Relaxed structures from a DFT study of interstitial Cu at the perfect screw dislocation in Si (Fd-3m)

They can include metastable forms and reference structures, such as a clean host or a free molecule. Learned potentials proposed many of the starting structures, and made any amorphous part.

The host after the guest has left (Si576), relaxed in r2SCAN:
576
Lattice="20.3435 -18.8596 1.9249 19.8426 18.8596 -1.9245 0 0 15.3992" pbc="T T T"
Si 28.895 9.819 -0.964
Si 13.293 8.962 -0.658
Si 26.661 9.081 -0.743
Si 24.426 5.974 -0.574
Si 13.286 6.606 -0.612
Si 24.416 13.012 -0.577
Si 17.768 5.878 -0.463
Si 19.985 6.688 -0.463
Si 19.979 9.043 -0.491
Si 15.512 9.772 -0.533
Si 22.2 9.849 -0.542
Si 15.511 12.13 -0.488
Si 22.194 12.206 -0.482
Si 17.729 12.936 -0.427
Si 17.791 3.524 -0.341
Si 17.712 15.292 -0.296
Si 19.92 16.109 -0.285
Si 39.058 0.391 0.02
Si 19.852 18.461 -0.038
Si 5.598 0.445 0.079
Si 28.739 0.537 0.235
Si 13.5 -2.813 0.337
Si 5.49 2.789 0.357
Si 34.524 3.473 0.389
Si 26.536 -2.534 0.526
Si 32.303 2.654 0.509
Si 11.317 -3.701 0.629
Si 7.722 3.509 0.609
Si 11.309 -6.02 0.707
Si 7.718 5.883 0.711
Si 30.022 6.678 0.837
Si 30.027 9.035 0.913
Si 29.132 -8.977 1.001
Si 9.058 -6.682 1.036
Si 29.12 -6.58 1.016
Si 9.945 8.992 1.007
Si 9.939 6.634 1.063
Si 27.756 3.7 1.217
Si 27.771 6.016 1.154
Si 12.175 9.753 1.228
Si 25.55 9.853 1.233
Si 31.364 -5.893 1.265
Si 12.207 2.673 1.348
Si 25.548 12.217 1.299
Si 31.281 -3.527 1.403
Si 6.765 -2.662 1.375
Si 25.523 2.924 1.443
Si 14.415 5.841 1.355
Si 16.637 6.646 1.44
Si 23.324 6.719 1.387
Si 16.633 9.002 1.406
Si 23.321 9.074 1.367
Si 18.852 9.809 1.437
Si 14.397 12.914 1.431
Si 4.548 -3.484 1.501
Si 14.427 3.483 1.486
Si 21.105 5.914 1.468
Si 18.844 12.164 1.49
Si 21.061 12.971 1.469
Si 33.534 -2.795 1.605
Si 10.284 -0.55 1.593
Si 18.912 2.742 1.616
Si 21.122 3.559 1.582
Si 21.032 15.325 1.612
Si 25.402 0.614 1.683
Si 33.458 -0.448 1.844
Si 23.287 -0.346 1.825
Si 16.772 -0.429 1.929
Si 12.405 0.349 1.87
Si 2.199 0.42 1.908
Si 18.975 0.392 1.866
Si 35.69 0.363 1.929
Si 6.677 -0.337 2.026
Si 21.138 -3.539 2.115
Si 23.295 -2.711 2.085
Si 19.16 -16.116 2.183
Si 21.372 -15.299 2.202
Si 16.82 -2.781 2.153
Si 21.354 -12.943 2.329
Si 19.078 -6.702 2.318
Si 21.289 -5.886 2.324
Si 14.612 -3.588 2.27
Si 35.655 2.709 2.267
Si 4.363 3.575 2.284
Si 16.883 -12.219 2.368
Si 23.573 -12.137 2.408
Si 16.874 -9.862 2.414
Si 23.578 -9.777 2.438
Si 19.094 -9.057 2.37
Si 14.632 -5.942 2.404
Si 14.659 -13.024 2.458
Si 25.827 -6.609 2.537
Si 10.153 -2.774 2.499
Si 31.161 3.485 2.55
Si 12.418 -9.087 2.614
Si 25.803 -8.971 2.589
Si 12.418 -6.739 2.619
Si 8.815 2.868 2.657
Si 31.158 5.85 2.687
Si 28.813 0.55 2.753
Si 8.711 0.561 2.928
Si 28.897 9.831 2.894
Si 7.937 -5.865 3.03
Si 28.067 -5.896 3.017
Si 26.587 -2.507 2.974
Si 28.916 2.856 3.049
Si 7.947 -3.496 3.15
Si 11.068 5.838 3.062
Si 26.668 6.721 3.142
Si 26.667 9.077 3.137
Si 32.528 -6.755 3.171
Si 11.066 3.475 3.184
Si 13.292 6.626 3.244
Si 13.29 8.987 3.199
Si 24.439 5.953 3.315
Si 15.513 9.78 3.319
Si 22.195 9.844 3.31
Si 24.411 13.002 3.264
Si 26.681 -0.219 3.443
Si 24.451 3.603 3.42
Si 17.759 5.872 3.386
Si 19.978 6.683 3.387
Si 19.974 9.039 3.359
Si 15.511 12.136 3.365
Si 22.189 12.201 3.368
Si 17.727 12.944 3.426
Si 34.737 -3.588 3.483
Si 30.392 -2.816 3.498
Si 3.397 -2.715 3.484
Si 15.563 2.699 3.466
Si 22.242 2.784 3.525
Si 17.779 3.516 3.507
Si 36.944 -2.779 3.567
Si 17.703 15.3 3.562
Si 19.912 16.113 3.573
Si 3.242 -0.375 3.822
Si 20.092 -0.394 3.815
Si 36.878 -0.425 3.798
Si 15.601 0.356 3.809
Si 22.28 0.432 3.766
Si 39.084 0.39 3.841
Si 19.834 18.463 3.837
Si 24.601 -3.46 3.921
Si 13.377 -0.46 3.917
Si 5.406 0.438 3.898
Si 32.486 0.358 3.893
Si 28.282 -3.702 3.966
Si 22.497 -16.091 4.1
Si 18.032 -15.34 4.139
Si 17.932 -3.566 4.1
Si 20.134 -2.746 4.058
Si 17.971 -5.92 4.238
Si 13.486 -2.803 4.191
Si 30.366 -0.545 4.192
Si 5.474 2.795 4.21
Si 18.012 -12.983 4.272
Si 24.691 -12.932 4.334
Si 20.233 -12.172 4.262
Si 20.229 -9.813 4.297
Si 22.452 -9.002 4.34
Si 15.755 -6.724 4.318
Si 22.446 -6.639 4.277
Si 34.524 3.493 4.254
Si 13.544 -12.239 4.429
Si 15.76 -9.081 4.355
Si 24.668 -5.811 4.363
Si 11.256 -3.526 4.446
Si 32.302 2.686 4.394
Si 26.915 -12.16 4.515
Si 13.542 -9.886 4.493
Si 26.929 -9.808 4.534
Si 11.267 -5.9 4.544
Si 7.66 3.68 4.499
Si 7.677 5.997 4.582
Si 30.026 6.649 4.679
Si 30.024 9.014 4.756
Si 29.191 -9.176 4.853
Si 29.227 -6.862 4.862
Si 9.053 -6.665 4.896
Si 9.942 6.615 4.94
Si 9.967 8.955 4.91
Si 27.811 5.877 5.014
Si 31.452 -6.057 5.11
Si 27.829 3.498 5.096
Si 12.187 9.745 5.12
Si 25.534 9.876 5.081
Si 6.771 -2.694 5.195
Si 12.213 2.647 5.229
Si 14.413 5.829 5.207
Si 23.315 6.721 5.242
Si 23.314 9.076 5.221
Si 25.533 12.229 5.152
Si 31.617 -3.734 5.253
Si 4.551 -3.5 5.339
Si 25.607 2.744 5.306
Si 14.433 3.467 5.34
Si 21.099 5.914 5.319
Si 16.634 6.642 5.292
Si 16.632 9.001 5.257
Si 18.852 9.81 5.287
Si 18.848 12.168 5.34
Si 14.412 12.904 5.303
Si 21.066 12.978 5.319
Si 8.688 0.531 5.449
Si 21.117 3.558 5.431
Si 33.737 -2.808 5.467
Si 25.715 0.376 5.537
Si 18.906 2.742 5.462
Si 21.04 15.334 5.462
Si 6.569 -0.371 5.731
Si 16.775 -0.432 5.733
Si 23.472 -0.366 5.676
Si 33.677 -0.445 5.719
Si 18.964 0.39 5.692
Si 2.197 0.419 5.808
Si 35.839 0.372 5.784
Si 23.606 -2.708 5.929
Si 12.296 0.321 5.864
Si 19.168 -16.119 6.025
Si 21.38 -15.309 6.046
Si 21.354 -3.523 5.966
Si 16.814 -2.782 6
Si 14.607 -3.593 6.118
Si 35.684 2.711 6.111
Si 4.359 3.577 6.14
Si 21.358 -12.953 6.176
Si 16.889 -12.206 6.22
Si 19.108 -9.042 6.221
Si 19.101 -6.685 6.169
Si 14.631 -5.947 6.246
Si 21.323 -5.876 6.174
Si 14.668 -13.01 6.32
Si 23.577 -12.151 6.254
Si 16.886 -9.849 6.265
Si 23.574 -9.794 6.28
Si 12.41 -9.089 6.436
Si 25.802 -9.013 6.421
Si 12.409 -6.732 6.421
Si 25.814 -6.648 6.351
Si 28.274 -3.757 6.414
Si 8.823 2.75 6.367
Si 31.133 3.479 6.434
Si 10.157 -2.884 6.491
Si 31.142 5.849 6.548
Si 28.092 -6.056 6.709
Si 30.381 -0.62 6.71
Si 28.894 9.813 6.735
Si 10.263 -0.58 6.772
Si 7.918 -5.86 6.889
Si 11.054 5.82 6.929
Si 26.661 6.72 6.938
Si 7.912 -3.495 7.029
Si 11.034 3.459 7.021
Si 26.66 9.07 6.955
Si 32.544 -6.764 7.083
Si 30.396 -2.938 7.051
Si 28.925 2.743 7.052
Si 24.451 5.907 7.133
Si 13.289 6.596 7.098
Si 13.301 8.949 7.059
Si 24.413 13.014 7.125
Si 24.471 3.541 7.232
Si 17.764 5.881 7.238
Si 19.982 6.69 7.238
Si 19.975 9.046 7.211
Si 15.516 9.767 7.177
Si 22.195 9.855 7.161
Si 15.519 12.124 7.229
Si 22.19 12.212 7.222
Si 3.414 -2.715 7.328
Si 15.578 2.708 7.323
Si 17.733 12.937 7.282
Si 34.784 -3.602 7.391
Si 22.249 2.762 7.357
Si 17.788 3.526 7.359
Si 17.725 15.291 7.433
Si 19.927 16.112 7.431
Si 36.97 -2.779 7.459
Si 20.088 -0.402 7.633
Si 26.699 -0.421 7.598
Si 32.408 0.314 7.595
Si 15.727 0.366 7.645
Si 22.297 0.408 7.565
Si 13.563 -0.451 7.733
Si 3.371 -0.371 7.682
Si 36.881 -0.427 7.7
Si 39.068 0.395 7.718
Si 19.854 18.464 7.666
Si 5.596 0.445 7.78
Si 17.97 -3.562 7.922
Si 20.198 -2.753 7.865
Si 22.491 -16.087 7.961
Si 18.049 -15.33 7.985
Si 24.691 -3.511 7.962
Si 13.49 -2.81 8.037
Si 28.79 0.52 7.977
Si 18.021 -12.977 8.119
Si 20.239 -12.172 8.108
Si 20.232 -9.817 8.144
Si 22.45 -6.657 8.124
Si 17.972 -5.917 8.082
Si 26.936 -2.755 8.071
Si 5.487 2.79 8.059
Si 34.531 3.473 8.092
Si 24.692 -12.927 8.194
Si 15.758 -9.079 8.204
Si 22.454 -9.014 8.187
Si 15.752 -6.721 8.166
Si 24.676 -5.862 8.221
Si 32.313 2.646 8.215
Si 13.531 -12.228 8.283
Si 13.529 -9.864 8.34
Si 11.31 -3.703 8.329
Si 7.718 3.511 8.312
Si 26.907 -12.131 8.413
Si 26.916 -9.781 8.41
Si 11.306 -6.021 8.407
Si 7.714 5.885 8.417
Si 30.02 6.668 8.536
Si 30.025 9.028 8.611
Si 29.17 -9.108 8.702
Si 29.192 -6.766 8.691
Si 9.056 -6.687 8.736
Si 9.933 6.632 8.794
Si 9.939 8.99 8.754
Si 27.759 3.675 8.915
Si 27.768 5.997 8.851
Si 12.173 9.746 8.941
Si 25.55 9.85 8.927
Si 31.395 -5.938 8.96
Si 25.547 12.215 8.995
Si 31.42 -3.564 9.09
Si 6.759 -2.66 9.075
Si 12.204 2.675 9.06
Si 14.415 5.84 9.065
Si 16.635 6.646 9.144
Si 23.33 6.704 9.067
Si 16.633 9.002 9.115
Si 23.323 9.064 9.056
Si 18.851 9.811 9.141
Si 14.39 12.909 9.144
Si 4.542 -3.482 9.203
Si 25.579 2.767 9.168
Si 14.425 3.483 9.189
Si 21.108 5.905 9.16
Si 18.844 12.167 9.199
Si 21.059 12.978 9.173
Si 33.63 -2.809 9.3
Si 10.279 -0.549 9.291
Si 18.915 2.737 9.306
Si 21.128 3.548 9.269
Si 21.034 15.33 9.325
Si 25.516 0.394 9.44
Si 33.488 -0.461 9.542
Si 23.339 -0.384 9.547
Si 16.775 -0.431 9.62
Si 2.2 0.424 9.611
Si 12.399 0.351 9.573
Si 18.982 0.385 9.551
Si 35.709 0.363 9.629
Si 6.674 -0.335 9.727
Si 21.3 -3.538 9.836
Si 16.829 -2.785 9.828
Si 23.523 -2.726 9.836
Si 19.164 -16.114 9.882
Si 21.374 -15.298 9.902
Si 21.353 -12.943 10.029
Si 19.096 -6.696 10.015
Si 21.316 -5.89 10.021
Si 14.616 -3.59 9.954
Si 35.662 2.708 9.969
Si 4.365 3.583 9.986
Si 16.887 -12.216 10.067
Si 23.572 -12.141 10.106
Si 16.881 -9.858 10.112
Si 23.572 -9.783 10.135
Si 19.104 -9.053 10.068
Si 14.633 -5.944 10.1
Si 14.664 -13.023 10.159
Si 25.798 -6.622 10.214
Si 10.145 -2.773 10.196
Si 12.417 -9.09 10.312
Si 25.792 -8.978 10.285
Si 12.418 -6.742 10.317
Si 28.049 -3.502 10.273
Si 31.157 3.48 10.253
Si 8.815 2.871 10.359
Si 31.155 5.846 10.388
Si 28.034 -5.868 10.483
Si 28.797 0.553 10.498
Si 8.71 0.564 10.628
Si 28.896 9.829 10.59
Si 7.935 -5.866 10.727
Si 7.942 -3.497 10.847
Si 28.906 2.862 10.763
Si 11.062 5.85 10.784
Si 26.665 6.718 10.833
Si 26.666 9.075 10.831
Si 32.522 -6.763 10.886
Si 11.062 3.481 10.898
Si 13.284 8.993 10.912
Si 30.248 -2.794 10.986
Si 24.44 5.937 10.987
Si 13.289 6.631 10.952
Si 15.509 9.782 11.027
Si 22.196 9.845 10.997
Si 24.414 13.002 10.961
Si 24.449 3.582 11.079
Si 17.761 5.869 11.082
Si 19.98 6.68 11.078
Si 19.977 9.036 11.055
Si 15.5 12.139 11.077
Si 22.192 12.201 11.062
Si 17.718 12.946 11.134
Si 34.719 -3.595 11.223
Si 3.399 -2.712 11.191
Si 15.564 2.696 11.162
Si 22.238 2.774 11.212
Si 17.779 3.513 11.198
Si 36.929 -2.783 11.294
Si 17.689 15.302 11.281
Si 19.902 16.114 11.284
Si 26.749 -0.347 11.353
Si 3.243 -0.371 11.525
Si 20.085 -0.398 11.501
Si 36.877 -0.428 11.506
Si 15.597 0.353 11.498
Si 22.272 0.423 11.451
Si 39.083 0.39 11.546
Si 19.832 18.465 11.542
Si 13.375 -0.464 11.612
Si 5.407 0.444 11.6
Si 32.495 0.351 11.578
Si 20.131 -2.753 11.709
Si 22.499 -16.086 11.802
Si 18.036 -15.34 11.84
Si 17.929 -3.571 11.767
Si 30.374 -0.558 11.846
Si 17.974 -5.924 11.931
Si 24.63 -3.483 11.856
Si 13.482 -2.807 11.875
Si 5.476 2.803 11.911
Si 18.012 -12.984 11.972
Si 24.692 -12.922 12.037
Si 20.232 -12.175 11.963
Si 20.226 -9.817 11.998
Si 22.448 -9.011 12.043
Si 15.756 -6.727 12.013
Si 22.441 -6.652 11.98
Si 34.521 3.488 11.952
Si 13.542 -12.242 12.129
Si 15.76 -9.084 12.052
Si 24.663 -5.842 12.086
Si 11.252 -3.527 12.137
Si 26.846 -2.659 12.067
Si 32.298 2.68 12.09
Si 26.914 -12.14 12.217
Si 13.541 -9.889 12.191
Si 26.914 -9.784 12.236
Si 11.266 -5.901 12.241
Si 7.662 3.691 12.198
Si 7.675 6.011 12.28
Si 30.022 6.655 12.377
Si 29.137 -9.024 12.529
Si 29.134 -6.656 12.507
Si 30.022 9.018 12.454
Si 9.052 -6.667 12.593
Si 9.92 6.69 12.631
Si 9.919 9.063 12.594
Si 27.805 5.893 12.713
Si 31.397 -6.02 12.787
Si 27.804 3.52 12.797
Si 12.161 9.783 12.813
Si 25.536 9.876 12.776
Si 25.535 12.229 12.849
Si 31.37 -3.703 12.893
Si 6.776 -2.693 12.895
Si 12.218 2.64 12.927
Si 14.417 5.827 12.906
Si 23.31 6.73 12.913
Si 23.314 9.081 12.905
Si 4.558 -3.5 13.039
Si 25.558 2.828 13.01
Si 14.437 3.465 13.039
Si 21.097 5.916 13.009
Si 16.639 6.639 12.99
Si 16.636 8.998 12.955
Si 18.856 9.807 12.984
Si 18.85 12.164 13.037
Si 14.376 12.921 12.999
Si 21.07 12.974 13.016
Si 33.569 -2.812 13.141
Si 8.691 0.534 13.148
Si 21.108 3.562 13.115
Si 25.631 0.494 13.247
Si 18.899 2.743 13.152
Si 21.048 15.331 13.159
Si 33.652 -0.451 13.421
Si 6.573 -0.369 13.43
Si 16.763 -0.434 13.422
Si 23.418 -0.353 13.382
Si 18.948 0.391 13.374
Si 2.197 0.421 13.511
Si 35.821 0.362 13.486
Si 12.3 0.316 13.563
Si 19.169 -16.119 13.728
Si 21.38 -15.308 13.748
Si 21.212 -3.532 13.669
Si 16.796 -2.785 13.669
Si 23.398 -2.705 13.656
Si 14.595 -3.597 13.8
Si 35.675 2.704 13.81
Si 4.362 3.583 13.841
Si 21.358 -12.951 13.878
Si 16.885 -12.211 13.92
Si 19.1 -9.05 13.922
Si 19.09 -6.695 13.871
Si 14.629 -5.95 13.941
Si 21.307 -5.883 13.877
Si 14.663 -13.015 14.019
Si 23.577 -12.145 13.958
Si 16.879 -9.855 13.965
Si 23.569 -9.789 13.988
Si 12.409 -9.089 14.133
Si 25.794 -9.003 14.135
Si 12.407 -6.733 14.118
Si 25.783 -6.639 14.07
Si 8.825 2.754 14.062
Si 31.121 3.483 14.127
Si 10.164 -2.883 14.19
Si 31.136 5.853 14.244
Si 27.933 -3.457 14.27
Si 27.989 -5.829 14.373
Si 30.346 -0.578 14.367
Si 10.266 -0.579 14.471
Si 7.921 -5.86 14.586
Si 11.051 5.835 14.599
Si 26.657 6.734 14.64
Si 7.918 -3.495 14.727
Si 30.201 -2.871 14.741
Si 28.904 2.764 14.744
Si 11.035 3.469 14.704
Si 32.496 -6.722 14.772
Si 24.417 3.636 14.914
Si 3.42 -2.716 15.026
Si 15.582 2.705 15.022
Si 34.675 -3.585 15.071
Si 22.22 2.791 15.053
Si 36.898 -2.779 15.151
Si 20.043 -0.39 15.327
Si 26.569 -0.258 15.286
Si 32.378 0.325 15.287
Si 15.731 0.363 15.345
Si 22.241 0.438 15.256
Si 13.568 -0.455 15.432
Si 3.374 -0.373 15.381
Si 36.866 -0.428 15.402
Si 17.889 -3.565 15.616
Si 24.44 -3.494 15.629
Si 20.076 -2.744 15.553
Si 22.493 -16.084 15.662
Si 18.043 -15.336 15.685
Si 18.016 -12.982 15.819
Si 20.234 -12.175 15.809
Si 20.225 -9.82 15.847
Si 22.438 -6.655 15.838
Si 17.957 -5.92 15.781
Si 24.696 -12.919 15.896
Si 15.751 -9.083 15.904
Si 22.445 -9.012 15.895
Si 15.741 -6.726 15.866
Si 24.657 -5.838 15.941
Si 13.526 -12.229 15.981
Si 13.524 -9.865 16.039
Si 26.913 -12.12 16.114
Si 26.918 -9.767 16.111
